Relaxed structures from a DFT study of these cases:
- the reaction In* + PMe3(g) → In(PMe3)* at a top In atom (originally bonded to 3 O and 3 F) on fluorinated bixbyite In2O3(111), with 3.4 F per nm²
- the reaction In(PMe3)* + 3 F* → In vacancy + InF3(PMe3)(g) at a top In atom (originally bonded to 3 O and 3 F) on fluorinated bixbyite In2O3(111), with 3.4 F per nm²
- the reaction In* + 3 F* → In vacancy + InF3(g) at a top In atom (originally bonded to 3 O and 3 F) on fluorinated bixbyite In2O3(111), with 3.4 F per nm²
- the reaction In* + 3 F* + PMe3(g) → In vacancy + InF3(PMe3)(g) at a top In atom (originally bonded to 3 O and 3 F) on fluorinated bixbyite In2O3(111), with 3.4 F per nm²
- a top In atom (originally bonded to 3 O and 3 F) carrying 1 PMe3 on fluorinated bixbyite In2O3(111), with 3.4 F per nm²

They can include metastable forms and reference structures, such as a clean host or a free molecule. Learned potentials proposed many of the starting structures, and made any amorphous part.

A slab (C3F12H9In48O66P), relaxed in r2SCAN+rVV10 with the first 43 atoms held:
139
Lattice="14.3236 0 0 -7.1618 12.4046 0 0 0 27.5" pbc="T T F"
F 4.151 0.143 6.001
F 12.12 3.526 6
F 5.206 8.733 6
F -0.077 6.39 6.285
F 1.662 9.144 6.285
F -1.592 9.274 6.285
O 3.451 6.006 6.653
O -3.689 6.41 6.653
O 0.23 12.391 6.653
O 8.844 3.03 6.839
O 5.36 3.228 6.839
O 7.274 6.145 6.839
O 10.521 0.148 6.889
O 2.026 3.216 6.889
O 8.93 9.039 6.889
In -1.907 5.341 7.19
In 3.485 8.084 7.189
In -1.586 11.382 7.19
In 3.672 1.929 7.34
In 7.034 1.99 7.258
In 10.812 2.217 7.339
In 9.079 5.097 7.258
In 5.366 5.315 7.258
In 6.993 8.256 7.339
In -0.003 8.269 7.433
In 1.715 5.209 7.535
In -3.512 8.311 7.535
In 1.789 11.287 7.535
In 0.351 2.24 7.654
In -5.401 10.977 7.653
In 5.042 11.591 7.654
O 1.878 0.639 7.798
O 12.827 1.309 7.797
O 6.772 10.455 7.797
O -0.246 4.362 8.107
O 3.502 10.012 8.106
O -3.265 10.432 8.107
O 5.278 0.785 8.201
O 11.001 4.179 8.202
O 5.2 7.438 8.201
O -1.668 7.31 8.318
O 1.661 7.307 8.317
O -0.001 10.191 8.318
O 7.308 2.247 9.328
O 5.451 4.949 9.328
O 8.719 5.206 9.328
O 10.565 1.835 9.548
O 3.465 2.334 9.548
O 7.447 8.233 9.548
O 1.943 4.875 9.696
O -3.914 8.282 9.696
O 1.964 11.651 9.696
O 0.288 2.014 9.844
O -5.565 11.144 9.844
O 5.269 11.649 9.844
In 2.037 0.868 10.2
In 5.407 1.288 10.21
In 12.549 1.331 10.2
In 10.5 4.039 10.21
In 5.571 7.075 10.21
In 6.892 10.203 10.199
In -0.006 4.146 10.295
In -3.572 10.334 10.295
In 3.57 10.328 10.295
In 7.159 4.134 10.368
In 8.753 1.205 10.456
In 3.825 4.219 10.456
In 1.782 6.918 10.462
In 8.9 6.979 10.457
In -2.065 7.4 10.462
In 0.276 10.49 10.462
O -0.299 6.262 10.762
O 1.883 9.016 10.762
O -1.592 9.529 10.762
O -1.929 3.367 10.953
O 5.206 9.051 10.952
O -3.285 12.389 10.953
O 6.863 0.044 11.122
O 10.849 5.923 11.123
O 3.766 6.436 11.122
O 5.599 3.042 11.38
O 8.885 3.329 11.38
O 6.994 6.031 11.38
O 12.688 0.925 12.396
O 1.615 0.951 12.396
O 0.287 3.99 12.436
O -3.853 10.158 12.436
O 7.174 10.527 12.395
O 3.558 10.659 12.436
O 9.101 0.855 12.462
O 3.349 4.092 12.463
O 9.028 7.455 12.463
O 1.494 6.977 12.813
O -1.869 7.619 12.813
O 0.369 10.212 12.814
In -0.348 6.038 12.946
In 2.103 9.085 12.945
In -1.762 9.684 12.946
In -1.697 3.071 13.115
In 5.347 9.401 13.114
In -3.658 12.336 13.115
In 7.313 0.011 13.315
In 3.512 6.063 13.313
In 10.654 6.329 13.315
In 14.321 -0.001 13.385
In 10.806 0.159 13.419
In 1.893 2.965 13.419
In 8.779 9.28 13.419
In 8.956 2.951 13.46
In 5.237 3.17 13.46
In 7.285 6.282 13.46
O -2.008 5.058 13.76
O 3.781 8.138 13.76
O -1.781 11.612 13.76
O 7.046 2.115 13.887
O 8.965 5.045 13.885
O 5.467 5.242 13.887
O 3.66 1.855 14.017
O 10.883 2.245 14.016
O 6.934 8.305 14.016
F -0.001 2.334 14.406
F -5.143 11.234 14.406
F 5.135 11.238 14.405
F 2.198 4.777 14.644
F -4.128 8.109 14.646
F 1.923 11.923 14.646
P 7.155 12.401 15.968
H 12.593 1.677 16.236
H 6.554 10.07 16.24
H 2.31 0.64 16.251
H 11.983 0.041 16.551
H 1.203 1.992 16.559
H 8.278 10.353 16.553
C 12.822 0.719 16.701
C 1.364 0.925 16.71
C 7.273 10.745 16.703
H 1.405 0.715 17.781
H 12.977 0.865 17.772
H 7.07 10.81 17.774

A slab (C3F12H9In48O66P), relaxed in r2SCAN+rVV10 with the first 43 atoms held:
139
Lattice="14.3236 0 0 -7.1618 12.4046 0 0 0 27.5" pbc="T T F"
F 4.151 0.143 6.001
F 12.12 3.526 6
F 5.206 8.733 6
F -0.077 6.39 6.285
F 1.662 9.144 6.285
F -1.592 9.274 6.285
O 3.451 6.006 6.653
O -3.689 6.41 6.653
O 0.23 12.391 6.653
O 8.844 3.03 6.839
O 5.36 3.228 6.839
O 7.274 6.145 6.839
O 10.521 0.148 6.889
O 2.026 3.216 6.889
O 8.93 9.039 6.889
In -1.907 5.341 7.19
In 3.485 8.084 7.189
In -1.586 11.382 7.19
In 3.672 1.929 7.34
In 7.034 1.99 7.258
In 10.812 2.217 7.339
In 9.079 5.097 7.258
In 5.366 5.315 7.258
In 6.993 8.256 7.339
In -0.003 8.269 7.433
In 1.715 5.209 7.535
In -3.512 8.311 7.535
In 1.789 11.287 7.535
In 0.351 2.24 7.654
In -5.401 10.977 7.653
In 5.042 11.591 7.654
O 1.878 0.639 7.798
O 12.827 1.309 7.797
O 6.772 10.455 7.797
O -0.246 4.362 8.107
O 3.502 10.012 8.106
O -3.265 10.432 8.107
O 5.278 0.785 8.201
O 11.001 4.179 8.202
O 5.2 7.438 8.201
O -1.668 7.31 8.318
O 1.661 7.307 8.317
O -0.001 10.191 8.318
O 7.316 2.268 9.314
O 5.48 4.958 9.328
O 8.711 5.226 9.321
O 10.559 1.827 9.545
O 3.467 2.333 9.555
O 7.461 8.243 9.58
O 1.947 4.87 9.695
O -3.921 8.282 9.718
O 1.962 11.653 9.688
O 5.233 11.657 9.837
O 0.292 2.021 9.851
O -5.56 11.13 9.851
In 6.852 10.23 10.147
In 2.034 0.86 10.212
In 5.398 1.308 10.204
In 12.553 1.336 10.198
In 10.479 3.988 10.18
In 5.598 7.081 10.207
In -0.006 4.17 10.327
In -3.535 10.332 10.316
In 3.531 10.309 10.32
In 8.734 1.2 10.445
In 7.174 4.147 10.36
In 3.841 4.226 10.449
In 1.808 6.901 10.46
In 8.911 6.985 10.507
In -2.073 7.397 10.459
In 0.278 10.508 10.457
O -0.321 6.277 10.797
O 1.868 8.989 10.779
O -1.572 9.517 10.798
O 5.19 9.055 10.935
O -1.936 3.374 10.953
O -3.28 12.384 10.959
O 6.855 0.092 11.098
O 10.794 5.876 11.054
O 3.829 6.402 11.106
O 5.623 3.061 11.374
O 8.877 3.339 11.388
O 7.071 6.074 11.395
O 7.081 10.606 12.326
O 1.622 0.926 12.408
O 9.105 0.87 12.449
O 12.684 0.934 12.388
O 0.294 4.003 12.462
O 3.384 4.06 12.461
O -3.858 10.139 12.461
O 3.512 10.639 12.463
O 1.6 6.834 12.67
O 9.136 7.457 12.658
O -2.085 7.561 12.718
O 0.438 10.354 12.671
In -0.334 6.182 13.029
In 1.958 8.985 13.022
In -1.586 9.576 13.016
In -1.65 3.071 13.106
In 5.234 9.414 13.093
In -3.628 12.284 13.121
In 10.679 6.076 13.166
In 8.623 9.405 13.169
In 7.304 0.019 13.3
In 3.538 6.04 13.303
In -0.022 0.041 13.403
In 10.794 0.153 13.413
In 1.908 2.957 13.408
In 5.236 3.151 13.449
In 8.953 2.9 13.455
In 7.29 6.282 13.479
O -1.942 5.046 13.799
O 3.72 8.122 13.787
O -1.763 11.529 13.775
O 7.035 2.101 13.893
O 8.961 5.001 13.898
O 5.497 5.232 13.884
O 6.897 8.343 13.909
O 3.677 1.811 14.004
O 10.903 2.258 13.999
F -0.028 8.251 14.18
F 0.021 2.307 14.414
F -5.223 11.164 14.4
F 5.134 11.255 14.408
F 2.265 4.73 14.664
F 1.913 12.001 14.667
P 14.297 0.014 15.987
H 2.305 0.611 16.254
H 12.622 1.739 16.261
H 6.462 10.117 16.286
H 11.96 0.119 16.549
H 1.228 1.986 16.56
H 8.201 10.345 16.566
C 12.818 0.77 16.716
C 1.367 0.917 16.718
C 7.212 10.767 16.734
H 1.412 0.716 17.79
H 12.967 0.898 17.791
H 7.029 10.845 17.808

A molecule (C3F3H9InP), relaxed in r2SCAN+rVV10:
17
C3F3H9InP
In -0.109 2.026 1.396
F -2.057 2.106 1.656
F 0.686 3.538 0.435
F 0.911 1.349 2.938
P 0.029 -0.072 -0.11
C -1.35 -1.175 0.289
C 1.538 -1.028 0.181
C -0.059 0.216 -1.896
H -1.283 -1.467 1.337
H -1.332 -2.067 -0.34
H -2.288 -0.638 0.148
H 1.511 -1.975 -0.361
H 1.635 -1.215 1.25
H 2.403 -0.449 -0.143
H 0.766 0.859 -2.202
H -0.008 -0.728 -2.442
H -0.994 0.721 -2.135
